Relaxed structures from a DFT study of these cases:
- (cyclopentadienyl)trimethoxohafnium adsorbed on amorphous HfO2 with 6.7 OH per nm²
- the reaction O-H* + HfCp(OMe)3 → O-Hf(C5H5)(OMe)2* + MeOH (HfCp(OMe)3 = (cyclopentadienyl)trimethoxohafnium) on amorphous HfO2 with 6.7 OH per nm²
- the reaction O-H* + HfCp(OMe)3 → O-Hf(OMe)3* + CpH (HfCp(OMe)3 = (cyclopentadienyl)trimethoxohafnium) on amorphous HfO2 with 6.7 OH per nm²
- the reaction HfCp(OMe)3 → Hf(C5H5)(OMe)2* + OMe* (HfCp(OMe)3 = (cyclopentadienyl)trimethoxohafnium) on amorphous HfO2 with 6.7 OH per nm²

They can include metastable forms and reference structures, such as a clean host or a free molecule. Learned potentials proposed many of the starting structures, and made any amorphous part.

A slab (C8H28Hf29O66), relaxed in r2SCAN+rVV10 with the first 49 atoms held:
131
Lattice="11.0452 0 0 -0.3012 10.8186 0 0 0 35" pbc="T T F"
H 3.936 6.808 6
O 4.146 7.474 6.655
H 0.503 1.544 7.021
H 2.618 3.776 7.006
O 1.034 0.885 7.479
O 1.971 3.436 7.627
H 6.892 8.544 7.691
O 1.544 9.102 7.87
O 9.528 8.735 8.066
Hf 3.057 7.979 8.209
H 4.377 10.627 8.22
O 2.018 6.307 8.3
O 4.565 9.685 8.312
O 6.901 8.256 8.61
Hf -0.088 9.996 8.558
O 10.165 4.413 8.75
Hf 2.333 1.742 8.914
O 4.261 1.958 8.916
Hf 1.026 4.792 8.981
H 6.879 6.044 8.958
O 9.872 0.572 9.287
O 6.962 5.309 9.578
O 7.57 2.533 9.751
Hf 8.725 8.243 9.782
O 1.72 0.124 9.932
Hf 5.617 9.168 10.042
O 1.548 3.061 10.13
Hf 8.717 4.309 10.109
O 3.958 7.954 10.117
Hf 5.618 2.347 10.356
O 9.403 6.454 10.39
O 10.53 9.066 10.431
O 5.564 0.263 10.567
Hf 8.797 1.012 10.78
O 7.66 9.826 10.836
O 0.983 5.385 10.872
O 5.046 4.194 10.951
O 6.887 7.56 10.973
O 9.74 2.813 11.216
Hf 6.206 5.764 11.69
O 1.466 8.172 11.661
Hf 0.732 10.249 11.7
Hf -0.152 6.857 11.828
Hf 0.517 3.438 11.92
O 7.726 4.499 11.956
O 4.279 2.08 12.061
O 6.846 1.814 12.203
Hf 3.387 7.977 12.179
O 5.192 9.052 12.168
O 9.957 0.171 12.261
O 0.981 1.478 12.338
O 4.171 6.118 12.321
Hf 5.172 0.309 12.641
O 10.293 5.038 12.586
O 2.794 10.182 12.558
Hf 4.017 4.009 12.755
O 9.396 8.107 12.803
Hf 7.369 8.663 12.776
O 2.081 3.857 13.157
O 6.762 6.847 13.495
O 6.694 10.442 13.505
Hf 7.493 3.132 13.594
O 5.776 4.241 13.562
O 0.448 9.909 13.728
O 0.401 6.874 13.901
Hf 10.78 1.062 13.982
O -0.082 3.155 14.222
O 8.855 1.729 14.28
O 3.033 8.121 14.251
O 4.443 0.141 14.538
Hf 10.226 5.162 14.568
Hf 10.147 8.599 14.748
O 8.293 4.697 14.801
Hf 2.25 10.093 14.753
H 5.833 4.783 14.852
O 3.209 5.209 14.946
O 7.906 8.746 14.913
O 6.517 1.883 15.009
O 1.561 1.23 15.071
Hf 1.845 3.317 15.148
Hf 7.903 0.145 15.157
O 3.884 2.878 15.288
Hf 1.937 6.814 15.372
O 9.618 10.521 15.38
Hf 7.404 6.664 15.479
O 9.473 6.844 15.573
O 0.756 5.054 15.815
O 5.92 5.17 15.802
O 0.993 8.622 15.857
Hf 4.938 1.347 16.083
H 5.429 8.446 16.355
O 5.885 7.639 16.618
Hf 4.182 4.694 16.69
O 3.123 10.704 16.694
O 6.607 0.094 16.783
O 3.006 6.472 17.136
O 2.379 3.602 17.232
H 6.511 10.213 17.497
H 2.569 10.699 17.479
O 5.082 2.854 17.602
H 1.718 4.186 17.623
H 8.106 4.334 17.567
H 9.531 5.397 17.604
O 7.71 6.365 17.651
H 3.445 7.127 17.736
H 9.095 8.698 17.818
H 5.943 2.981 18.01
C 8.517 5.258 17.997
H 8.767 10.433 18.017
O 5.1 5.505 18.421
O 7.174 9.192 18.432
C 8.554 9.437 18.426
O 4.327 8.251 18.669
Hf 6.165 7.426 18.763
H 2.397 8.927 18.828
H 5.204 4.876 19.136
H 8.59 5.138 19.079
C 3.321 8.866 19.419
H 8.979 9.403 19.438
H 3.61 9.883 19.713
H 3.087 8.303 20.332
H 8.815 6.9 20.465
H 6.995 4.924 20.598
C 7.77 7.01 20.713
C 6.806 5.973 20.773
C 7.12 8.216 21.043
C 5.565 6.548 21.121
H 7.568 9.195 21.059
H 4.624 6.028 21.225
C 5.762 7.937 21.279
H 5.005 8.662 21.531

A slab (C8H28Hf29O66), relaxed in r2SCAN+rVV10 with the first 49 atoms held:
131
Lattice="11.0452 0 0 -0.3012 10.8186 0 0 0 35" pbc="T T F"
H 3.936 6.808 6
O 4.146 7.474 6.655
H 0.503 1.544 7.021
H 2.618 3.776 7.006
O 1.034 0.885 7.479
O 1.971 3.436 7.627
H 6.892 8.544 7.691
O 1.544 9.102 7.87
O 9.528 8.735 8.066
Hf 3.057 7.979 8.209
H 4.377 10.627 8.22
O 2.018 6.307 8.3
O 4.565 9.685 8.312
O 6.901 8.256 8.61
Hf -0.088 9.996 8.558
O 10.165 4.413 8.75
Hf 2.333 1.742 8.914
O 4.261 1.958 8.916
Hf 1.026 4.792 8.981
H 6.879 6.044 8.958
O 9.872 0.572 9.287
O 6.962 5.309 9.578
O 7.57 2.533 9.751
Hf 8.725 8.243 9.782
O 1.72 0.124 9.932
Hf 5.617 9.168 10.042
O 1.548 3.061 10.13
Hf 8.717 4.309 10.109
O 3.958 7.954 10.117
Hf 5.618 2.347 10.356
O 9.403 6.454 10.39
O 10.53 9.066 10.431
O 5.564 0.263 10.567
Hf 8.797 1.012 10.78
O 7.66 9.826 10.836
O 0.983 5.385 10.872
O 5.046 4.194 10.951
O 6.887 7.56 10.973
O 9.74 2.813 11.216
Hf 6.206 5.764 11.69
O 1.466 8.172 11.661
Hf 0.732 10.249 11.7
Hf -0.152 6.857 11.828
Hf 0.517 3.438 11.92
O 7.726 4.499 11.956
O 4.279 2.08 12.061
O 6.846 1.814 12.203
Hf 3.387 7.977 12.179
O 5.192 9.052 12.168
O 9.949 0.157 12.254
O 0.966 1.474 12.332
O 4.184 6.112 12.34
O 2.81 10.17 12.53
O 10.301 5.031 12.595
Hf 5.139 0.296 12.65
Hf 7.388 8.721 12.738
Hf 4.006 4.007 12.752
O 9.41 8.091 12.792
O 2.083 3.8 13.176
O 6.763 6.875 13.453
O 6.66 10.433 13.53
Hf 7.461 3.086 13.643
O 5.737 4.16 13.655
O 0.465 9.902 13.715
O 0.407 6.857 13.892
Hf 10.775 1.064 13.979
O 8.84 1.697 14.266
O 10.955 3.158 14.271
O 3.078 8.146 14.256
O 4.347 0.343 14.503
Hf 10.245 5.142 14.579
Hf 10.194 8.581 14.743
O 8.273 4.717 14.79
H 5.772 4.954 14.85
Hf 2.243 10.162 14.758
O 3.208 5.148 14.941
O 7.945 8.717 14.857
O 1.551 1.234 15.069
Hf 7.928 0.091 15.226
Hf 1.873 3.336 15.209
O 6.611 1.776 15.279
Hf 7.461 6.698 15.333
Hf 1.971 6.818 15.34
O 9.664 10.49 15.333
O 3.85 2.826 15.5
O 9.484 6.821 15.634
H 5.252 9.468 15.591
O 5.847 5.462 15.742
O 0.771 5.083 15.826
O 0.986 8.582 15.841
O 5.755 10.042 16.181
Hf 4.925 1.287 16.265
O 3.011 10.66 16.698
Hf 4.217 4.721 16.751
O 3.112 6.577 17.058
O 6.645 7.598 17.1
H 8.982 1.759 17.256
O 2.371 3.731 17.318
H 3.292 9.967 17.326
O 7.728 10.739 17.361
O 5.285 3.053 17.482
H 3.599 7.278 17.537
H 6.129 6.895 17.587
H 1.705 4.324 17.684
C 8.938 0.868 17.898
H 9.948 0.452 17.956
H 6.029 3.053 18.084
Hf 6.186 9.428 18.201
O 5.529 0.547 18.293
O 4.248 8.757 18.316
O 5.123 5.66 18.378
H 8.612 1.195 18.889
H 5.72 5.12 18.9
H 2.297 8.382 18.859
H 3.787 1.424 19.022
H 8.208 7.225 19.277
C 3.277 8.536 19.323
C 4.758 1.057 19.37
H 9.073 9.73 19.516
C 7.666 8.033 19.744
H 5.273 1.889 19.864
H 3.521 7.642 19.908
C 8.117 9.363 19.853
H 3.189 9.39 19.999
H 4.575 0.287 20.119
H 5.726 7.093 20.289
C 6.365 7.962 20.286
C 7.091 10.123 20.465
H 7.424 0.36 20.69
C 6.017 9.251 20.743
H 5.089 9.516 21.221

A slab (C8H28Hf29O66), relaxed in r2SCAN+rVV10 with the first 49 atoms held:
131
Lattice="11.0452 0 0 -0.3012 10.8186 0 0 0 35" pbc="T T F"
H 3.936 6.808 6
O 4.146 7.474 6.655
H 0.503 1.544 7.021
H 2.618 3.776 7.006
O 1.034 0.885 7.479
O 1.971 3.436 7.627
H 6.892 8.544 7.691
O 1.544 9.102 7.87
O 9.528 8.735 8.066
Hf 3.057 7.979 8.209
H 4.377 10.627 8.22
O 2.018 6.307 8.3
O 4.565 9.685 8.312
O 6.901 8.256 8.61
Hf -0.088 9.996 8.558
O 10.165 4.413 8.75
Hf 2.333 1.742 8.914
O 4.261 1.958 8.916
Hf 1.026 4.792 8.981
H 6.879 6.044 8.958
O 9.872 0.572 9.287
O 6.962 5.309 9.578
O 7.57 2.533 9.751
Hf 8.725 8.243 9.782
O 1.72 0.124 9.932
Hf 5.617 9.168 10.042
O 1.548 3.061 10.13
Hf 8.717 4.309 10.109
O 3.958 7.954 10.117
Hf 5.618 2.347 10.356
O 9.403 6.454 10.39
O 10.53 9.066 10.431
O 5.564 0.263 10.567
Hf 8.797 1.012 10.78
O 7.66 9.826 10.836
O 0.983 5.385 10.872
O 5.046 4.194 10.951
O 6.887 7.56 10.973
O 9.74 2.813 11.216
Hf 6.206 5.764 11.69
O 1.466 8.172 11.661
Hf 0.732 10.249 11.7
Hf -0.152 6.857 11.828
Hf 0.517 3.438 11.92
O 7.726 4.499 11.956
O 4.279 2.08 12.061
O 6.846 1.814 12.203
Hf 3.387 7.977 12.179
O 5.192 9.052 12.168
O 9.963 0.171 12.258
O 0.985 1.48 12.34
O 4.173 6.12 12.324
Hf 5.167 0.307 12.638
O 10.293 5.041 12.587
O 2.796 10.184 12.557
Hf 4.023 4.002 12.768
O 9.396 8.109 12.802
Hf 7.368 8.664 12.778
O 2.079 3.876 13.151
O 6.765 6.847 13.496
O 6.689 10.444 13.508
Hf 7.503 3.137 13.586
O 5.791 4.254 13.553
O 0.45 9.912 13.73
O 0.4 6.88 13.904
Hf 10.78 1.062 13.98
O -0.08 3.156 14.216
O 8.857 1.727 14.268
O 3.027 8.13 14.253
O 4.438 0.154 14.539
Hf 10.23 5.166 14.568
Hf 10.143 8.602 14.747
O 8.299 4.698 14.799
Hf 2.25 10.096 14.756
H 5.846 4.758 14.858
O 3.209 5.239 14.939
O 7.909 8.747 14.912
O 6.53 1.909 15.023
O 1.561 1.237 15.071
Hf 1.847 3.313 15.132
Hf 7.904 0.147 15.156
O 3.9 2.902 15.21
Hf 1.931 6.825 15.377
O 9.618 10.524 15.381
Hf 7.403 6.65 15.478
O 9.471 6.846 15.574
O 0.759 5.054 15.813
O 5.931 5.133 15.812
O 0.991 8.632 15.864
Hf 4.942 1.37 16.063
H 5.505 8.482 16.341
O 5.881 7.632 16.595
O 6.575 0.064 16.746
Hf 4.166 4.716 16.674
O 3.118 10.725 16.697
O 2.365 3.598 17.22
O 2.996 6.462 17.151
H 9.516 5.364 17.535
H 6.478 10.2 17.475
H 2.554 10.709 17.474
O 4.948 2.812 17.645
H 1.694 4.198 17.569
H 8.087 4.309 17.658
O 7.705 6.346 17.653
H 3.446 7.125 17.742
H 9.077 8.739 17.819
C 8.532 5.252 18.003
H 8.712 10.465 18.029
O 5.114 5.475 18.403
O 7.141 9.189 18.42
C 8.516 9.462 18.429
H 4.444 2.662 18.451
H 5.715 4.769 18.67
O 4.301 8.195 18.667
Hf 6.159 7.411 18.755
H 2.38 8.894 18.825
H 8.683 5.196 19.082
C 3.295 8.802 19.424
H 8.933 9.429 19.444
H 3.598 9.806 19.75
H 3.045 8.217 20.319
H 8.826 6.953 20.452
H 7.057 4.922 20.554
C 6.843 5.964 20.741
C 7.778 7.029 20.699
C 7.093 8.211 21.043
C 5.587 6.497 21.097
H 7.513 9.204 21.072
H 4.663 5.945 21.172
C 5.743 7.888 21.274
H 4.965 8.587 21.538

A slab (C8H28Hf29O66), relaxed in r2SCAN+rVV10 with the first 49 atoms held:
131
Lattice="11.0452 0 0 -0.3012 10.8186 0 0 0 35" pbc="T T F"
H 3.936 6.808 6
O 4.146 7.474 6.655
H 0.503 1.544 7.021
H 2.618 3.776 7.006
O 1.034 0.885 7.479
O 1.971 3.436 7.627
H 6.892 8.544 7.691
O 1.544 9.102 7.87
O 9.528 8.735 8.066
Hf 3.057 7.979 8.209
H 4.377 10.627 8.22
O 2.018 6.307 8.3
O 4.565 9.685 8.312
O 6.901 8.256 8.61
Hf -0.088 9.996 8.558
O 10.165 4.413 8.75
Hf 2.333 1.742 8.914
O 4.261 1.958 8.916
Hf 1.026 4.792 8.981
H 6.879 6.044 8.958
O 9.872 0.572 9.287
O 6.962 5.309 9.578
O 7.57 2.533 9.751
Hf 8.725 8.243 9.782
O 1.72 0.124 9.932
Hf 5.617 9.168 10.042
O 1.548 3.061 10.13
Hf 8.717 4.309 10.109
O 3.958 7.954 10.117
Hf 5.618 2.347 10.356
O 9.403 6.454 10.39
O 10.53 9.066 10.431
O 5.564 0.263 10.567
Hf 8.797 1.012 10.78
O 7.66 9.826 10.836
O 0.983 5.385 10.872
O 5.046 4.194 10.951
O 6.887 7.56 10.973
O 9.74 2.813 11.216
Hf 6.206 5.764 11.69
O 1.466 8.172 11.661
Hf 0.732 10.249 11.7
Hf -0.152 6.857 11.828
Hf 0.517 3.438 11.92
O 7.726 4.499 11.956
O 4.279 2.08 12.061
O 6.846 1.814 12.203
Hf 3.387 7.977 12.179
O 5.192 9.052 12.168
O 9.958 0.17 12.261
O 0.981 1.478 12.338
O 4.171 6.118 12.32
Hf 5.172 0.309 12.642
O 10.292 5.039 12.585
O 2.794 10.182 12.558
Hf 4.018 4.008 12.757
O 9.397 8.106 12.802
Hf 7.371 8.663 12.774
O 2.081 3.858 13.156
O 6.763 6.847 13.493
O 6.696 10.442 13.503
Hf 7.492 3.133 13.594
O 5.776 4.245 13.568
O 0.449 9.908 13.728
O 0.401 6.874 13.901
Hf 10.78 1.061 13.981
O -0.082 3.155 14.219
O 8.856 1.73 14.278
O 3.031 8.118 14.252
O 4.446 0.134 14.54
Hf 10.224 5.162 14.567
Hf 10.148 8.599 14.747
O 8.29 4.698 14.799
Hf 2.251 10.091 14.753
H 5.831 4.788 14.858
O 3.209 5.21 14.944
O 7.908 8.747 14.91
O 6.517 1.881 15.006
O 1.56 1.23 15.071
Hf 1.843 3.312 15.145
Hf 7.903 0.147 15.154
O 3.884 2.876 15.282
Hf 1.934 6.813 15.374
O 9.618 10.521 15.379
Hf 7.405 6.666 15.475
O 9.473 6.844 15.575
O 0.752 5.055 15.811
O 5.914 5.178 15.809
O 0.993 8.621 15.859
Hf 4.941 1.345 16.085
H 5.479 8.484 16.355
O 5.894 7.653 16.608
Hf 4.178 4.686 16.684
O 3.119 10.706 16.695
O 6.603 0.082 16.777
O 2.355 3.617 17.229
O 2.983 6.45 17.156
H 6.517 10.208 17.494
H 2.549 10.731 17.468
O 5.02 2.836 17.594
H 1.687 4.221 17.574
H 7.978 4.297 17.581
H 9.463 5.28 17.57
O 7.699 6.347 17.647
H 3.446 7.12 17.725
H 9.102 8.692 17.787
C 8.453 5.2 17.988
H 8.779 10.426 18
H 5.735 3.009 18.211
O 5.146 5.472 18.418
O 7.188 9.186 18.423
C 8.569 9.428 18.405
O 4.327 8.217 18.672
Hf 6.182 7.42 18.753
H 2.408 8.919 18.839
H 8.545 5.091 19.07
H 4.669 5.262 19.226
C 3.338 8.865 19.418
H 9.004 9.386 19.412
H 3.643 9.888 19.676
H 3.113 8.334 20.353
H 8.812 6.838 20.462
H 6.925 4.921 20.604
C 7.771 6.982 20.711
C 6.779 5.974 20.789
C 7.158 8.212 21.03
H 7.637 9.178 21.036
C 5.558 6.592 21.13
H 4.607 6.099 21.277
C 5.795 7.978 21.273
H 5.062 8.728 21.522

A slab (C8H28Hf29O66), relaxed in r2SCAN+rVV10 with the first 49 atoms held:
131
Lattice="11.0452 0 0 -0.3012 10.8186 0 0 0 35" pbc="T T F"
H 3.936 6.808 6
O 4.146 7.474 6.655
H 0.503 1.544 7.021
H 2.618 3.776 7.006
O 1.034 0.885 7.479
O 1.971 3.436 7.627
H 6.892 8.544 7.691
O 1.544 9.102 7.87
O 9.528 8.735 8.066
Hf 3.057 7.979 8.209
H 4.377 10.627 8.22
O 2.018 6.307 8.3
O 4.565 9.685 8.312
O 6.901 8.256 8.61
Hf -0.088 9.996 8.558
O 10.165 4.413 8.75
Hf 2.333 1.742 8.914
O 4.261 1.958 8.916
Hf 1.026 4.792 8.981
H 6.879 6.044 8.958
O 9.872 0.572 9.287
O 6.962 5.309 9.578
O 7.57 2.533 9.751
Hf 8.725 8.243 9.782
O 1.72 0.124 9.932
Hf 5.617 9.168 10.042
O 1.548 3.061 10.13
Hf 8.717 4.309 10.109
O 3.958 7.954 10.117
Hf 5.618 2.347 10.356
O 9.403 6.454 10.39
O 10.53 9.066 10.431
O 5.564 0.263 10.567
Hf 8.797 1.012 10.78
O 7.66 9.826 10.836
O 0.983 5.385 10.872
O 5.046 4.194 10.951
O 6.887 7.56 10.973
O 9.74 2.813 11.216
Hf 6.206 5.764 11.69
O 1.466 8.172 11.661
Hf 0.732 10.249 11.7
Hf -0.152 6.857 11.828
Hf 0.517 3.438 11.92
O 7.726 4.499 11.956
O 4.279 2.08 12.061
O 6.846 1.814 12.203
Hf 3.387 7.977 12.179
O 5.192 9.052 12.168
O 9.957 0.17 12.262
O 0.981 1.477 12.338
O 4.172 6.118 12.321
Hf 5.172 0.31 12.641
O 10.293 5.039 12.586
O 2.794 10.181 12.558
Hf 4.018 4.008 12.757
O 9.397 8.105 12.802
Hf 7.371 8.664 12.774
O 2.081 3.858 13.155
O 6.764 6.848 13.494
O 6.695 10.442 13.502
Hf 7.492 3.134 13.594
O 5.776 4.246 13.568
O 0.449 9.909 13.728
O 0.4 6.875 13.902
Hf 10.781 1.062 13.982
O -0.081 3.155 14.22
O 8.857 1.731 14.278
O 3.03 8.118 14.252
O 4.445 0.137 14.539
Hf 10.224 5.163 14.568
Hf 10.15 8.597 14.747
O 8.289 4.7 14.797
Hf 2.252 10.091 14.752
H 5.828 4.795 14.856
O 3.206 5.21 14.945
O 7.911 8.748 14.909
O 6.518 1.881 15.006
O 1.561 1.229 15.071
Hf 1.844 3.314 15.145
Hf 7.902 0.149 15.152
O 3.885 2.875 15.28
Hf 1.934 6.813 15.377
O 9.619 10.522 15.382
Hf 7.408 6.67 15.476
O 9.474 6.845 15.579
O 0.752 5.055 15.812
O 5.91 5.187 15.806
O 0.992 8.623 15.858
Hf 4.941 1.345 16.084
H 5.492 8.491 16.372
O 5.91 7.661 16.621
Hf 4.178 4.687 16.685
O 3.124 10.7 16.695
O 6.603 0.079 16.774
O 2.355 3.618 17.229
O 2.985 6.454 17.157
H 7.948 4.268 17.479
H 6.513 10.21 17.498
H 2.561 10.712 17.472
O 5.022 2.838 17.59
H 1.685 4.222 17.573
H 9.446 5.223 17.605
O 7.696 6.315 17.645
H 3.444 7.121 17.735
H 8.922 9.961 17.656
C 8.412 5.137 17.962
H 5.717 3.016 18.227
O 5.139 5.468 18.421
O 7.167 9.196 18.444
C 8.51 9.576 18.598
O 4.335 8.184 18.693
Hf 6.206 7.409 18.76
H 9.141 8.731 18.895
H 2.44 8.932 18.917
H 8.439 4.966 19.039
H 4.621 5.306 19.215
H 8.614 10.367 19.353
C 3.396 8.884 19.454
H 3.731 9.911 19.652
H 3.205 8.4 20.422
H 8.816 6.639 20.46
H 6.801 4.86 20.6
C 7.788 6.856 20.71
C 6.729 5.92 20.791
C 7.265 8.124 21.035
C 5.556 6.62 21.138
H 7.816 9.05 21.051
H 4.571 6.196 21.28
C 5.889 7.987 21.282
H 5.21 8.786 21.532

A slab (C8H28Hf29O66), relaxed in r2SCAN+rVV10 with the first 49 atoms held:
131
Lattice="11.0452 0 0 -0.3012 10.8186 0 0 0 35" pbc="T T F"
H 3.936 6.808 6
O 4.146 7.474 6.655
H 0.503 1.544 7.021
H 2.618 3.776 7.006
O 1.034 0.885 7.479
O 1.971 3.436 7.627
H 6.892 8.544 7.691
O 1.544 9.102 7.87
O 9.528 8.735 8.066
Hf 3.057 7.979 8.209
H 4.377 10.627 8.22
O 2.018 6.307 8.3
O 4.565 9.685 8.312
O 6.901 8.256 8.61
Hf -0.088 9.996 8.558
O 10.165 4.413 8.75
Hf 2.333 1.742 8.914
O 4.261 1.958 8.916
Hf 1.026 4.792 8.981
H 6.879 6.044 8.958
O 9.872 0.572 9.287
O 6.962 5.309 9.578
O 7.57 2.533 9.751
Hf 8.725 8.243 9.782
O 1.72 0.124 9.932
Hf 5.617 9.168 10.042
O 1.548 3.061 10.13
Hf 8.717 4.309 10.109
O 3.958 7.954 10.117
Hf 5.618 2.347 10.356
O 9.403 6.454 10.39
O 10.53 9.066 10.431
O 5.564 0.263 10.567
Hf 8.797 1.012 10.78
O 7.66 9.826 10.836
O 0.983 5.385 10.872
O 5.046 4.194 10.951
O 6.887 7.56 10.973
O 9.74 2.813 11.216
Hf 6.206 5.764 11.69
O 1.466 8.172 11.661
Hf 0.732 10.249 11.7
Hf -0.152 6.857 11.828
Hf 0.517 3.438 11.92
O 7.726 4.499 11.956
O 4.279 2.08 12.061
O 6.846 1.814 12.203
Hf 3.387 7.977 12.179
O 5.192 9.052 12.168
O 9.962 0.17 12.259
O 0.985 1.48 12.34
O 4.173 6.12 12.322
Hf 5.166 0.307 12.637
O 10.293 5.041 12.587
O 2.795 10.184 12.556
Hf 4.023 4.001 12.769
O 9.396 8.108 12.801
Hf 7.368 8.664 12.778
O 2.079 3.876 13.15
O 6.766 6.849 13.498
O 6.688 10.444 13.509
Hf 7.504 3.138 13.586
O 5.792 4.256 13.552
O 0.449 9.912 13.73
O 0.4 6.881 13.905
Hf 10.781 1.062 13.981
O -0.08 3.156 14.216
O 8.858 1.727 14.268
O 3.028 8.13 14.253
O 4.436 0.156 14.537
Hf 10.231 5.167 14.569
Hf 10.144 8.6 14.746
O 8.299 4.699 14.799
Hf 2.25 10.096 14.756
H 5.845 4.765 14.853
O 3.208 5.239 14.937
O 7.912 8.749 14.91
O 6.531 1.911 15.025
O 1.562 1.237 15.072
Hf 1.847 3.314 15.131
Hf 7.903 0.148 15.155
O 3.901 2.903 15.206
Hf 1.932 6.826 15.379
O 9.619 10.524 15.385
Hf 7.407 6.654 15.481
O 9.473 6.846 15.577
O 0.76 5.054 15.813
O 5.928 5.141 15.807
O 0.992 8.633 15.863
Hf 4.942 1.371 16.061
H 5.5 8.48 16.351
O 5.898 7.642 16.609
O 6.573 0.062 16.743
Hf 4.166 4.718 16.672
O 3.122 10.721 16.696
O 3 6.464 17.148
O 2.367 3.597 17.219
H 9.501 5.316 17.54
H 6.462 10.198 17.476
H 2.563 10.696 17.477
O 4.945 2.81 17.645
H 1.695 4.196 17.569
H 8.051 4.285 17.614
O 7.706 6.329 17.653
H 8.9 9.898 17.689
H 3.448 7.121 17.752
C 8.507 5.211 17.989
H 4.423 2.662 18.439
O 5.113 5.471 18.4
O 7.104 9.206 18.453
C 8.414 9.671 18.647
H 5.71 4.762 18.666
O 4.3 8.162 18.677
Hf 6.174 7.405 18.762
H 2.395 8.896 18.865
H 8.639 5.125 19.068
H 9.041 8.926 19.148
H 8.419 10.588 19.251
C 3.323 8.803 19.445
H 3.648 9.809 19.74
H 3.085 8.242 20.358
H 6.986 4.875 20.547
H 8.831 6.834 20.468
C 6.81 5.923 20.741
C 7.785 6.952 20.707
C 5.575 6.501 21.098
C 7.147 8.157 21.058
H 7.608 9.129 21.103
H 4.63 5.985 21.165
C 5.784 7.885 21.285
H 5.033 8.612 21.55

A slab (C7H24Hf29O65), relaxed in r2SCAN+rVV10 with the first 49 atoms held:
125
Lattice="11.0452 0 0 -0.3012 10.8186 0 0 0 35" pbc="T T F"
H 3.936 6.808 6
O 4.146 7.474 6.655
H 0.503 1.544 7.021
H 2.618 3.776 7.006
O 1.034 0.885 7.479
O 1.971 3.436 7.627
H 6.892 8.544 7.691
O 1.544 9.102 7.87
O 9.528 8.735 8.066
Hf 3.057 7.979 8.209
H 4.377 10.627 8.22
O 2.018 6.307 8.3
O 4.565 9.685 8.312
O 6.901 8.256 8.61
Hf -0.088 9.996 8.558
O 10.165 4.413 8.75
Hf 2.333 1.742 8.914
O 4.261 1.958 8.916
Hf 1.026 4.792 8.981
H 6.879 6.044 8.958
O 9.872 0.572 9.287
O 6.962 5.309 9.578
O 7.57 2.533 9.751
Hf 8.725 8.243 9.782
O 1.72 0.124 9.932
Hf 5.617 9.168 10.042
O 1.548 3.061 10.13
Hf 8.717 4.309 10.109
O 3.958 7.954 10.117
Hf 5.618 2.347 10.356
O 9.403 6.454 10.39
O 10.53 9.066 10.431
O 5.564 0.263 10.567
Hf 8.797 1.012 10.78
O 7.66 9.826 10.836
O 0.983 5.385 10.872
O 5.046 4.194 10.951
O 6.887 7.56 10.973
O 9.74 2.813 11.216
Hf 6.206 5.764 11.69
O 1.466 8.172 11.661
Hf 0.732 10.249 11.7
Hf -0.152 6.857 11.828
Hf 0.517 3.438 11.92
O 7.726 4.499 11.956
O 4.279 2.08 12.061
O 6.846 1.814 12.203
Hf 3.387 7.977 12.179
O 5.192 9.052 12.168
O 9.927 0.162 12.283
O 0.958 1.465 12.337
O 4.167 6.116 12.323
Hf 5.175 0.31 12.645
O 10.294 5.035 12.591
O 2.789 10.172 12.556
Hf 4.017 4.008 12.751
O 9.418 8.094 12.792
Hf 7.388 8.687 12.754
O 2.09 3.808 13.151
O 6.783 6.863 13.481
O 6.686 10.443 13.505
Hf 7.469 3.137 13.61
O 5.761 4.287 13.597
O 0.447 9.902 13.729
O 0.415 6.851 13.908
Hf 10.761 1.06 13.993
O -0.077 3.156 14.226
O 8.856 1.764 14.308
O 3.029 8.093 14.251
O 4.422 0.142 14.53
Hf 10.229 5.154 14.573
Hf 10.166 8.607 14.743
Hf 2.253 10.082 14.749
O 8.268 4.74 14.801
H 5.705 5.039 14.807
O 7.958 8.749 14.848
O 3.178 5.134 14.943
O 6.504 1.902 14.995
O 1.552 1.211 15.073
Hf 7.885 0.148 15.17
Hf 1.85 3.287 15.154
O 3.892 2.836 15.372
Hf 7.458 6.715 15.432
Hf 1.941 6.79 15.378
O 9.625 10.518 15.41
O 9.499 6.852 15.609
O 0.746 5.043 15.828
O 5.763 5.461 15.755
O 1.003 8.593 15.865
Hf 5.028 1.202 16.135
Hf 4.184 4.558 16.649
H 6.267 9.02 16.734
O 3.082 10.663 16.702
O 6.258 10.729 16.659
O 6.394 8.031 16.851
O 3.037 6.364 17.149
O 2.33 3.619 17.263
H 7.692 3.913 17.252
H 2.443 10.75 17.413
O 7.606 5.96 17.521
O 5.098 2.781 17.576
H 1.672 4.258 17.563
H 9.238 4.707 17.626
C 8.162 4.706 17.843
H 3.424 6.999 17.799
H 5.67 2.952 18.327
O 5.161 5.308 18.587
Hf 6.247 7.118 18.632
H 8.554 9.286 18.797
H 8.029 4.485 18.909
O 4.383 7.831 18.909
H 4.062 9.872 19.002
H 4.421 5.41 19.199
H 2.633 8.854 19.24
C 3.706 8.937 19.447
H 9.284 6.81 19.493
C 8.052 8.655 19.516
C 8.436 7.349 19.885
H 6.302 9.892 20.113
C 6.861 8.973 20.21
H 3.841 8.991 20.534
C 7.481 6.852 20.806
C 6.51 7.862 21.012
H 7.495 5.878 21.273
H 5.641 7.787 21.648
